Relaxed surfaces of BaNd2Cr2O7 (I4/mmm)

Miller indices refer to the conventional cell with roughly a = 3.9 Å, c = 20.3 Å. A slab's termination, or an adsorbate's site, needn't be the most stable one. Unless it was free, the lattice is the bulk crystal's, which may come from another functional.

A (001) slab (4 Ba, 8 Cr, 8 Nd and 28 O atoms), relaxed in r2SCAN with the first 22 atoms held:
48
Lattice="5.521 0 0 0 5.5207 0 0 0 33.8804" pbc="T T F"
O 0 0 13.858
O 2.76 2.76 13.858
Nd 2.76 0 14.302
Nd 0 2.76 14.302
O 1.38 1.38 15.787
O 4.141 1.38 15.787
O 1.38 4.141 15.787
O 4.141 4.141 15.787
Cr 0 0 15.943
Cr 2.76 2.76 15.943
O 0 0 17.938
Ba 2.76 0 17.938
Ba 0 2.76 17.938
O 2.76 2.76 17.938
Cr 0 0 19.932
Cr 2.76 2.76 19.932
O 1.38 1.38 20.088
O 4.141 1.38 20.088
O 1.38 4.141 20.088
O 4.141 4.141 20.088
Nd 2.76 0 21.573
Nd 0 2.76 21.573
Ba 0 0 7.924
O 2.76 0 7.904
O 0 2.76 7.904
Ba 2.76 2.76 7.924
Cr 2.76 0 9.866
Cr 0 2.76 9.866
O 1.38 1.38 10.023
O 4.141 1.38 10.023
O 1.38 4.141 10.023
O 4.141 4.141 10.023
Nd 0 0 11.538
Nd 2.76 2.76 11.538
O 2.76 0 11.986
O 0 2.76 11.986
O 0 0 22.026
O 2.76 2.76 22.026
O 2.76 0 23.891
O 0 2.76 23.891
Nd 0 0 24.402
Nd 2.76 2.76 24.402
Cr 2.76 0 25.802
O 1.38 1.38 25.792
O 4.141 1.38 25.792
Cr 0 2.76 25.802
O 1.38 4.141 25.792
O 4.141 4.141 25.792

A (101) slab (6 Ba, 12 Cr, 12 Nd and 42 O atoms), relaxed in r2SCAN with the first 26 atoms held:
72
Lattice="7.8076 0 0 -1.9518 10.2256 0 0 0 27.2961" pbc="T T F"
Ba 1.952 8.735 11.732
Ba 5.855 8.735 11.732
O 1.952 0.621 12.143
O 5.855 0.621 12.143
Nd 0 2.078 12.426
Nd 3.903 2.078 12.426
O 0 4.358 12.869
O 3.903 4.358 12.869
O 1.952 6.252 13.238
O 5.855 6.252 13.238
Cr 0 6.405 13.267
Cr 3.903 6.405 13.267
O 0 8.363 13.648
O 3.903 8.363 13.648
Cr 1.951 0.095 14.029
Cr 5.855 0.095 14.029
O 0 0.248 14.059
O 3.903 0.248 14.059
O 1.951 2.142 14.427
O 5.855 2.142 14.427
Nd 1.951 4.422 14.87
Nd 5.855 4.422 14.87
O 0 5.879 15.154
O 3.903 5.879 15.154
Ba 1.951 7.99 15.564
Ba 5.855 7.99 15.564
Ba 5.86 9.505 8.043
O 1.878 1.623 8.256
O 5.929 1.622 8.26
Nd 3.902 2.735 8.766
Nd 0.002 2.869 8.892
O 5.852 7.083 9.276
O 3.902 4.944 9.429
O 0.002 5.059 9.425
O 1.957 7.005 9.482
Cr 0.036 7.105 9.535
Cr 3.87 7.101 9.526
O -0.053 9.107 9.66
O 3.957 9.091 9.657
Cr 1.962 0.818 10.145
Cr 5.844 0.819 10.146
O -0.001 0.901 10.207
O 3.904 1.014 10.258
O 1.883 2.831 10.665
O 5.925 2.84 10.665
Nd 1.963 5.154 11.022
Nd 5.848 5.176 10.983
O 3.944 6.741 11.345
O -0.042 6.763 11.357
O 3.945 9.963 15.939
O -0.041 9.984 15.951
Nd 0.007 1.324 16.314
Nd 3.892 1.346 16.274
O -0.07 3.66 16.631
O 3.972 3.669 16.631
O 1.95 5.486 17.039
O 5.856 5.599 17.089
Cr 0.01 5.681 17.15
Cr 3.892 5.682 17.151
O -0.054 7.634 17.639
O 3.956 7.619 17.636
Cr 0.033 9.624 17.77
Cr 3.867 9.62 17.761
O 1.946 9.72 17.814
O 5.853 1.44 17.871
O 1.952 1.556 17.867
O 5.859 9.642 18.021
Nd 5.853 3.63 18.405
Nd 1.953 3.764 18.53
O -0.074 4.877 19.036
O 3.977 4.877 19.04
Ba 5.851 7.22 19.253

A (110) slab (4 Ba, 8 Cr, 8 Nd and 28 O atoms), relaxed in r2SCAN with the first 20 atoms held:
48
Lattice="5.5207 0 0 -2.7603 10.0376 0 0 0 26.8419" pbc="T T F"
Ba 0 0 12.041
O 2.76 0 12.041
Cr 2.76 1.995 12.041
Nd 0 3.635 12.041
O 2.76 4.08 12.041
O 0 5.958 12.041
Nd 2.76 6.402 12.041
Cr 0 8.043 12.041
O 1.38 2.151 13.421
O 4.141 2.151 13.421
O -1.38 7.887 13.421
O 1.38 7.887 13.421
O 0 0 14.801
Ba 2.76 0 14.801
Cr 0 1.995 14.801
Nd 2.76 3.635 14.801
O 0 4.08 14.801
O 2.76 5.958 14.801
Nd 0 6.402 14.801
Cr 2.76 8.043 14.801
O 1.715 2.242 8.172
O -1.046 7.796 8.172
O 0.104 0 9.149
Ba 2.808 0 9.059
Cr 0.232 1.982 9.276
Cr 2.993 8.057 9.276
Nd 2.83 3.707 9.454
O -0.135 4.019 9.451
O 2.625 6.02 9.45
Nd 0.07 6.331 9.454
O 4.119 2.056 10.595
O 1.359 7.983 10.596
O 1.332 2.158 10.76
O -1.428 7.878 10.76
O 4.093 2.159 16.082
O 1.332 7.879 16.082
O 1.359 2.055 16.246
O -1.401 7.982 16.247
Nd 0.07 3.706 17.388
O 2.625 4.018 17.392
O -0.135 6.019 17.391
Nd 2.83 6.33 17.388
Cr 2.993 1.98 17.566
Cr 0.232 8.056 17.566
O 2.864 0 17.693
Ba 0.048 0 17.782
O 4.475 2.241 18.67
O 1.715 7.795 18.67

A (114) slab (6 Ba, 12 Cr, 12 Nd and 42 O atoms), relaxed in r2SCAN with the first 26 atoms held:
72
Lattice="5.5207 0 0 -2.7603 11.4557 0 0 0 29.8164" pbc="T T F"
Cr 0 7.882 12.241
Cr 2.76 3.056 12.737
Nd 2.76 9.319 13.032
O 0 9.709 13.246
O -1.38 7.353 13.526
O 1.38 7.353 13.526
Ba 0 4.804 13.699
O 2.76 4.804 13.699
O 1.38 2.254 13.872
O 4.141 2.254 13.872
O 2.76 11.354 14.151
Nd 2.76 0.288 14.366
Cr 2.76 6.552 14.66
Cr 0 1.726 15.156
Nd 0 7.989 15.451
O 2.76 8.379 15.665
O -1.38 6.023 15.945
O 1.38 6.023 15.945
O 0 3.473 16.118
Ba 2.76 3.473 16.118
O 1.38 0.924 16.29
O 4.141 0.924 16.29
O 0 10.024 16.57
Nd 2.76 10.414 16.784
Cr 0 5.221 17.079
Cr 2.76 0.395 17.575
Cr 2.76 5.703 8.256
Nd 0 0.307 8.487
O 2.76 0.867 8.73
O 2.76 7.394 8.74
O -1.419 9.909 8.709
O 1.419 9.909 8.709
Ba 0 7.667 8.784
O 1.385 4.79 8.866
O 4.136 4.79 8.866
O 0 2.369 9.59
Nd 2.76 2.815 9.667
Cr 2.76 9.157 9.808
Cr 0 4.328 10.242
Nd 0 10.661 10.472
O 2.76 11.019 10.787
O 0 6.151 11.115
O -1.375 8.629 11.107
O 1.375 8.629 11.107
Ba 2.76 6.124 11.389
O 1.364 3.657 11.486
O 4.157 3.657 11.486
O 2.76 1.268 11.735
Nd 0 1.626 11.946
Nd 2.76 6.652 17.87
O 0 7.009 18.082
O 1.397 4.62 18.33
O 4.124 4.62 18.33
Ba 0 2.154 18.427
O 2.76 2.127 18.701
O -1.375 11.104 18.709
O 1.375 11.104 18.709
O 2.76 8.714 19.03
Nd 0 9.072 19.344
Cr 2.76 3.949 19.574
Cr 2.76 10.576 20.008
Nd 0 5.462 20.149
O 2.76 5.908 20.227
Ba 2.76 0.61 21.032
O 1.376 3.488 20.951
O 4.145 3.488 20.951
O 0 0.883 21.076
O 0 7.41 21.086
O -1.419 9.824 21.108
O 1.419 9.824 21.108
Nd 2.76 7.97 21.33
Cr 0 2.574 21.56

A (314) slab (10 Ba, 20 Cr, 20 Nd and 70 O atoms), relaxed in r2SCAN with the first 46 atoms held:
120
Lattice="10.4102 0 0 1.4638 12.258 0 0 0 27.5416" pbc="T T F"
Nd 2.773 10.859 11.642
O 2.47 4.679 11.748
O 10.654 3.079 11.887
O 11.386 9.208 11.887
O 8.214 1.506 11.973
Ba 8.946 7.635 11.973
O 6.507 6.061 12.058
O 7.239 12.19 12.058
O 5.013 10.591 12.197
Nd 4.709 4.411 12.303
Cr 10.138 1.276 12.449
Cr 7.023 10.351 12.695
Nd 2.041 7.216 12.841
O 1.738 1.036 12.947
O 10.654 5.566 13.086
O 11.386 11.695 13.086
Ba 8.214 3.993 13.171
O 8.946 10.122 13.171
O 5.775 2.419 13.257
O 6.507 8.548 13.257
O 4.281 6.949 13.396
Nd 3.977 0.769 13.502
Cr 10.87 9.892 13.648
Cr 6.291 6.709 13.894
Nd 1.309 3.574 14.04
O 2.47 9.652 14.146
O 9.922 1.924 14.284
O 10.654 8.053 14.284
Ba 7.483 0.35 14.37
O 8.214 6.479 14.37
O 5.775 4.906 14.456
O 6.507 11.035 14.456
O 3.549 3.307 14.594
Nd 4.709 9.384 14.701
Cr 10.138 6.249 14.847
Cr 5.559 3.066 15.092
Nd 2.041 12.19 15.238
O 1.738 6.009 15.345
O 9.922 4.41 15.483
O 10.654 10.539 15.483
O 7.483 2.837 15.569
Ba 8.214 8.966 15.569
O 5.043 1.263 15.655
O 5.775 7.392 15.655
O 4.281 11.922 15.793
Nd 3.977 5.742 15.899
Cr 7.269 0.07 8.11
O 8.98 0.206 8.25
O 0.885 1.626 8.338
O 1.913 7.692 8.294
Ba 9.55 6.259 8.425
Nd 3.461 9.429 8.448
O 7.823 10.843 8.408
O 7.358 4.586 8.496
O 3.32 3.665 8.621
Cr 0.458 0.004 8.913
Nd 5.453 3.338 8.889
O 5.649 9.336 9.008
Cr 7.669 9.035 9.203
O 6.442 1.115 9.375
Nd 2.733 5.744 9.398
O 9.608 8.697 9.437
O 3.826 11.728 9.423
Ba 9.043 2.735 9.525
O 0.796 4.371 9.458
O 1.61 10.329 9.462
O 7.314 7.239 9.661
O 4.99 5.572 10.018
Cr 1.126 8.517 9.969
Nd 6.055 11.617 10.01
Nd 2.058 2.398 10.153
Cr 7.035 5.405 10.257
O 3.197 8.408 10.573
O 0.173 0.517 10.696
O 0.925 6.747 10.73
O 8.94 5.186 10.767
Ba 9.734 11.186 10.845
O 4.33 1.93 10.936
O 6.561 3.568 10.93
O 7.35 9.716 10.898
Nd 5.453 7.983 11.097
Cr 10.834 4.927 11.251
Cr 6.289 1.733 11.497
Cr 9.408 2.609 16.045
Cr 6.327 11.674 16.291
Nd 1.297 8.617 16.444
O 9.135 0.774 16.612
O 0.957 2.413 16.606
O 9.811 6.885 16.643
Ba 7.426 5.415 16.697
O 5.114 3.826 16.845
O 5.826 9.854 16.811
O 8.22 11.414 16.775
O 3.553 8.193 16.969
Cr 10.126 11.196 17.285
Nd 3.229 1.945 17.389
Nd 0.695 4.983 17.531
O 1.76 11.028 17.523
Cr 5.624 8.083 17.572
O 9.847 9.362 17.88
Ba 6.654 1.608 18.017
O 2.924 4.873 18.119
O 5.141 6.272 18.079
O 7.553 7.904 18.104
Nd 4.017 10.857 18.144
O 5.954 12.23 18.084
O 9.255 3.228 18.167
Cr 9.492 7.566 18.338
O 1.101 7.264 18.534
Cr 4.829 4.339 18.628
Nd 10.244 1.005 18.653
O 1.967 0.678 18.92
O 9.803 12.014 19.046
O 9.338 5.758 19.134
Nd 3.29 7.171 19.093
Ba 7.611 10.342 19.117
O 4.402 2.717 19.203
O 4.838 8.909 19.248
O 6.717 4.136 19.292
Cr 8.428 4.273 19.432

A (316) slab (10 Ba, 20 Cr, 20 Nd and 70 O atoms), relaxed in r2SCAN with the first 48 atoms held:
120
Lattice="11.7836 0 0 -5.1732 11.2085 0 0 0 28.032" pbc="T T F"
Cr 7.016 4.598 11.811
O -2.038 8.577 12.025
O 3.161 2.139 12.113
O 0.575 7.744 12.113
Nd 0.927 3.148 12.179
Ba 5.963 1.393 12.279
O 3.377 6.997 12.279
O 8.765 0.647 12.444
O 6.179 6.251 12.444
Nd 5.827 10.847 12.379
O 8.792 5.418 12.533
Cr -0.262 9.397 12.746
Cr 5.076 7.782 12.969
O 1.195 0.552 13.183
O 1.221 5.323 13.272
Nd -1.013 6.331 13.337
O -1.365 10.927 13.272
Ba 4.023 4.577 13.437
O 1.437 10.181 13.437
Nd 9.06 2.822 13.537
O 6.825 3.83 13.602
O 4.239 9.435 13.602
O 6.852 8.601 13.691
Cr 2.971 1.372 13.905
Cr 3.136 10.965 14.127
O -0.745 3.736 14.341
O 1.868 2.902 14.43
O -0.718 8.506 14.43
Nd -2.953 9.515 14.495
O 4.67 2.156 14.595
Ba 2.083 7.76 14.595
Nd 7.12 6.006 14.695
O 10.085 0.576 14.849
O 7.472 1.41 14.76
O 4.885 7.014 14.76
Cr 1.031 4.555 15.063
Cr 6.369 2.94 15.286
O -2.685 6.919 15.499
O 2.515 0.481 15.588
O -0.072 6.086 15.588
Nd 0.28 1.49 15.653
O 2.73 5.339 15.753
Ba 0.143 10.944 15.753
O 5.532 4.593 15.919
Nd 5.18 9.189 15.853
O 2.945 10.197 15.919
O 8.145 3.76 16.007
Cr -0.909 7.739 16.221
Cr 2.423 8.293 8.327
O -0.371 3.745 8.422
O 1.025 9.401 8.556
O 3.838 3.964 8.685
O 4.05 8.693 8.674
Ba 6.511 3.092 8.816
Nd 1.605 4.556 8.913
O 9.153 2.393 8.986
O 6.67 7.993 9.032
Nd -0.408 1.576 9.105
Cr 0.456 11.07 9.425
O 1.888 6.937 9.462
O -2.191 6.805 9.552
Cr 5.761 9.426 9.583
O 4.426 1.274 9.722
O 7.162 0.663 9.907
O 1.698 2.298 9.927
Ba 4.806 6.2 9.886
Nd -2.081 4.513 10.015
O 7.363 5.276 10.049
Nd -0.385 7.835 10.01
O 4.781 11.115 10.095
O -4.455 10.4 10.338
Cr 3.637 2.998 10.366
Cr 8.868 1.434 10.603
O -0.246 10.129 10.842
O 0.026 5.383 10.903
Nd 7.858 7.512 10.944
Nd 2.706 0.044 11.09
O 5.329 3.73 11.089
O 2.604 4.575 11.054
Ba 2.797 9.483 11.207
O 10.709 2.241 11.309
O 5.396 8.724 11.293
O 8.068 3.032 11.354
Cr 1.719 6.187 11.631
Cr 4.388 6.15 16.401
O 0.711 3.613 16.739
O -1.961 9.305 16.678
O -4.602 10.096 16.723
Ba 3.31 2.854 16.825
Nd 8.574 1.085 16.942
O 0.778 8.607 16.943
O 3.503 7.762 16.978
Nd -1.751 4.825 17.088
O 6.081 6.954 17.129
O 6.353 2.207 17.19
Cr -2.761 10.903 17.429
O 10.562 1.936 17.694
Cr 2.47 9.339 17.666
O 1.325 1.222 17.937
Nd 6.492 4.502 18.022
O -1.256 7.061 17.983
Nd -3.595 7.824 18.017
O 4.118 0.465 18.125
Ba 1.301 6.137 18.146
O 4.409 10.039 18.105
O 1.681 11.063 18.31
Cr 0.346 2.911 18.449
O 8.298 5.531 18.48
Cr 5.651 1.267 18.607
O 4.219 5.4 18.57
Nd 6.515 10.761 18.927
O -0.563 4.344 18.999
O -3.046 9.944 19.046
Nd 4.502 7.78 19.119
Ba -0.404 9.244 19.216
O 2.269 8.373 19.347
O 2.057 3.644 19.358
O 5.082 2.936 19.476
O 6.478 8.592 19.61
Cr 3.684 4.044 19.705

A (312) slab (10 Ba, 20 Cr, 20 Nd and 70 O atoms, net moment 2 μB), relaxed in r2SCAN with the first 43 atoms held:
120
Lattice="10.4102 0 0 2.9277 11.9925 0 0 0 28.0528" pbc="T T F"
Nd 6.173 2.305 12.007
O 7.208 8.406 11.953
O 2.44 5.123 12.101
O 3.903 11.119 12.101
Cr 9.219 7.916 12.207
Ba 9.678 1.45 12.451
O 11.142 7.446 12.451
Cr 2.655 6.976 12.694
O 7.971 3.773 12.801
O 9.434 9.769 12.801
Nd 2.773 0.594 12.895
O 4.666 6.486 12.949
O 5.013 0.047 13.178
Nd 6.905 5.939 13.233
O 1.708 2.76 13.326
O 3.172 8.757 13.326
Cr 9.951 11.549 13.433
Ba 10.41 5.083 13.676
O 11.874 11.08 13.676
Cr 3.387 10.61 13.92
O 7.239 1.41 14.026
O 8.703 7.406 14.026
Nd 3.505 4.228 14.12
O 5.398 10.119 14.174
O 5.745 3.681 14.404
Nd 7.637 9.573 14.458
O 0.976 0.398 14.551
O 2.44 6.394 14.551
Cr 7.755 3.19 14.658
O 9.678 2.721 14.902
Ba 11.142 8.717 14.902
Cr 1.191 2.251 15.145
O 7.971 5.044 15.252
Nd 4.237 7.861 15.345
O 9.434 11.04 15.252
O 3.202 1.76 15.4
O 6.476 7.314 15.629
Nd 5.441 1.214 15.683
O 1.708 4.031 15.777
O 3.172 10.027 15.777
Cr 8.487 6.824 15.883
Ba 8.946 0.358 16.127
O 10.41 6.354 16.127
O 9.407 7.382 8.017
O 1.991 0.326 8.426
O 3.255 6.551 8.414
Nd 5.791 10.076 8.384
O 4.676 3.703 8.523
Cr 9.884 9.044 8.633
O 7.936 9.565 8.647
Nd 6.772 3.34 8.676
O 11.88 8.567 8.776
Ba 10.488 2.527 8.865
O 8.587 4.78 9.041
Cr 3.129 8.123 9.071
O 10.261 10.878 9.204
Nd 3.566 1.838 9.394
O 5.498 7.921 9.353
Nd 7.707 7.121 9.509
O 2.231 3.825 9.631
O 3.811 9.866 9.603
O 5.836 1.241 9.672
Ba 11.047 6.128 9.716
Cr 7.811 0.517 9.849
O 9.711 0.274 9.886
Nd 4.107 5.261 10.208
Cr 4.108 11.729 10.182
O 8.104 2.431 10.362
O 9.537 8.53 10.407
O 6.094 11.104 10.529
O 6.408 4.588 10.686
O 3.129 7.527 10.838
Nd 8.395 10.678 10.785
O 1.642 1.488 10.894
Cr 8.477 4.279 10.945
O 10.382 3.835 11.179
Ba 11.892 9.825 11.251
Cr 1.873 3.367 11.468
O 8.663 6.138 11.532
O 7.301 0.168 11.605
O 3.889 2.762 11.69
Nd 4.984 8.933 11.659
Cr 1.918 5.884 16.396
O 7.307 2.678 16.492
O 8.743 8.656 16.457
Nd 4.943 11.477 16.595
O 3.926 5.441 16.664
O 7.214 10.91 16.776
Nd 6.15 4.769 16.901
O 2.379 7.683 16.943
O 0.853 1.703 16.959
Cr 9.2 10.436 17.124
Ba 9.598 3.886 17.298
O 11.116 10.002 17.455
O 6.574 0.287 17.633
Nd 2.792 3.041 17.741
O 4.649 8.892 17.651
Cr 2.662 9.536 17.664
O 8.084 6.35 17.764
O 5.019 2.451 17.851
Nd 6.87 8.472 17.957
O 3.12 11.335 18.253
O 1.8 5.362 18.445
Cr 7.017 2.062 18.464
Ba 10.448 7.708 18.583
O 2.542 0.766 18.652
Cr 0.552 1.194 18.726
O 8.996 1.565 18.71
Nd 3.642 6.966 18.835
O 7.187 3.984 18.878
O 8.524 9.915 18.97
Nd 4.732 0.178 19.114
O 5.928 6.554 19.15
O 1.103 2.911 19.424
Cr 7.678 5.637 19.447
O 2.35 8.721 19.427
Ba 11.238 11.315 19.77
Cr 11.056 4.674 19.874
O 6.441 1.194 20.08
O 9.434 5.621 20.097

A (103) slab (8 Ba, 16 Cr, 16 Nd and 56 O atoms), relaxed in r2SCAN with the first 34 atoms held:
96
Lattice="7.8076 0 0 1.9522 11.6208 0 0 0 29.2878" pbc="T T F"
O 3.904 9.544 12.356
O 7.808 9.544 12.356
Nd 1.952 2.579 12.812
Nd 5.855 2.579 12.812
O 3.904 6.703 12.958
O 7.807 6.703 12.958
Nd 1.952 10.826 13.104
Nd 5.856 10.826 13.104
O 3.904 3.862 13.56
O 7.807 3.862 13.56
Cr 3.904 8.426 13.963
Cr 7.807 8.426 13.963
O 1.952 8.561 14.042
O 5.856 8.561 14.042
O 3.903 1.212 14.274
O 7.807 1.212 14.274
Ba 1.952 5.719 14.644
Ba 5.855 5.719 14.644
O 3.904 10.227 15.014
O 7.807 10.227 15.014
O 1.952 2.878 15.246
O 5.855 2.878 15.246
Cr 3.903 3.013 15.325
Cr 7.807 3.013 15.325
O 3.904 7.577 15.728
O 7.807 7.577 15.728
Nd 1.951 0.612 16.184
Nd 5.855 0.612 16.184
O 3.903 4.736 16.33
O 7.807 4.736 16.33
Nd 1.952 8.859 16.476
Nd 5.855 8.859 16.476
O 3.903 1.895 16.932
O 7.807 1.895 16.932
Ba 1.951 9.789 7.99
O 1.953 6.837 8.422
O 5.854 6.667 8.468
Cr 3.956 7.049 8.747
Cr 7.756 7.049 8.746
O 5.832 2.441 8.773
O 1.975 2.463 8.789
O 3.747 11.411 8.91
O 7.967 11.404 8.91
Nd 3.905 1.158 9.454
O 3.882 8.673 9.499
O 7.829 8.672 9.498
Nd 1.958 4.44 9.604
Nd 5.848 4.404 9.633
Nd 7.806 1.24 9.702
O 3.894 5.766 10.088
O 7.816 5.772 10.087
Cr 3.9 10.48 10.553
Cr 7.812 10.477 10.554
O 1.952 10.418 10.653
O 5.856 10.666 10.699
O 3.918 3.192 10.966
O 7.794 3.257 10.974
Ba 1.952 7.735 11.32
Ba 5.856 7.797 11.276
O 1.82 0.557 11.683
O 5.988 0.556 11.682
O 1.953 4.882 11.938
O 5.854 4.901 11.955
Cr 3.906 4.978 11.996
Cr 7.805 4.993 11.998
Cr 7.81 6.446 17.29
O 1.953 6.538 17.333
Cr 3.901 6.461 17.292
O 5.854 6.557 17.349
O 5.987 10.882 17.604
O 9.627 10.883 17.606
Ba 1.951 3.642 18.012
Ba 5.855 3.704 17.967
O 3.889 8.247 18.322
O 7.82 8.182 18.314
O 1.951 0.773 18.589
O 5.855 1.021 18.635
Cr 3.907 0.959 18.734
Cr 7.803 0.962 18.734
O 3.913 5.673 19.199
O 7.798 5.667 19.201
Nd 7.808 10.199 19.586
Nd 1.959 7.035 19.655
Nd 5.849 6.999 19.683
O 3.925 2.766 19.789
O 7.786 2.766 19.79
Nd 3.902 10.281 19.833
O 4.06 0.028 20.378
O 7.648 0.035 20.378
Cr 3.851 4.389 20.54
Cr 7.858 4.39 20.542
O 1.975 8.997 20.515
O 5.832 8.976 20.499
O 1.953 4.771 20.82
O 5.854 4.602 20.866
Ba 5.856 1.65 21.298
